Relaxed surfaces of Ca2Zr3O8 (C2/m)

Miller indices refer to the conventional cell with roughly a = 11.2 Å, b = 6.5 Å, c = 5.4 Å, beta = 111.3°. A slab's termination, or an adsorbate's site, needn't be the most stable one. Unless it was free, the lattice is the bulk crystal's, which may come from another functional.

A (100) slab (4 Ca, 16 O and 6 Zr atoms), relaxed in r2SCAN:
26
Lattice="5.4217 0 0 0 6.5136 0 0 0 24.9253" pbc="T T F"
Ca 3.326 0 7.956
O 5.409 0 8.598
O 2.45 1.786 8.738
O 2.45 4.727 8.738
O 5.171 3.257 8.793
Zr 0.686 1.571 9.782
Zr 0.686 4.942 9.782
Zr 3.399 3.257 9.856
O 1.446 0 10.873
O 1.536 3.257 10.889
O 4.414 1.802 10.995
O 4.414 4.712 10.995
Ca 3.438 0 12.157
Ca 5.362 3.257 12.768
O 4.386 1.455 13.93
O 4.386 5.058 13.93
O 1.843 0 14.036
O 1.932 3.257 14.052
Zr 5.401 0 15.07
Zr 2.692 1.686 15.143
Zr 2.692 4.828 15.143
O 3.629 0 16.133
O 0.928 1.471 16.187
O 0.928 5.043 16.187
O 3.391 3.257 16.328
Ca 0.052 3.257 16.97

A (31-1) slab (8 Ca, 32 O and 12 Zr atoms), relaxed in r2SCAN:
52
Lattice="7.0549 0 0 -0.4106 8.4648 0 0 0 26.7224" pbc="T T F"
O 4.815 0.24 7.518
O 1.749 0.913 7.712
Zr 3.51 1.713 8.015
O 5.102 3.209 7.994
O 2.447 3.537 8.416
Ca 0.249 2.459 8.611
Zr 4.012 4.691 8.812
Ca 0.973 7.493 8.855
O 5.802 6.076 8.993
O 3.049 6.521 9.202
Zr 4.647 7.886 9.27
O 6.812 0.453 9.802
O 3.82 1.009 9.867
O 0.261 3.724 10.61
O 4.34 4.4 10.743
Zr 6.233 5.399 11.012
O 0.689 6.801 11.139
O 4.999 7.162 11.448
Zr 6.995 0.006 11.83
Ca 3.846 2.335 11.809
Ca 2.845 6.093 11.81
O 1.664 1.235 12.153
O 6 1.704 12.495
Zr 0.525 3.087 12.534
O 2.355 4.03 12.857
O 6.442 4.732 12.949
O 2.798 7.331 13.774
O -0.169 8.033 13.866
Zr 2.072 0.512 14.189
O 3.651 1.894 14.228
O 0.933 2.363 14.57
Ca 5.806 1.264 14.913
Zr 2.657 3.592 14.893
Ca 6.396 5.971 14.912
O 4.242 4.901 15.274
O 1.497 5.262 15.583
Zr 3.008 6.664 15.71
O 4.901 7.663 15.979
O 1.924 8.339 16.112
O 5.831 2.589 16.855
O 2.839 3.145 16.921
Zr 4.594 4.177 17.452
O 6.191 5.542 17.521
O 3.439 5.988 17.729
Ca 1.212 4.57 17.868
Zr 5.229 7.372 17.911
Ca 2.348 1.139 18.111
O 0.149 0.062 18.306
O 4.549 0.389 18.728
Zr 6.141 1.886 18.708
O 0.847 2.686 19.01
O 4.837 3.359 19.205
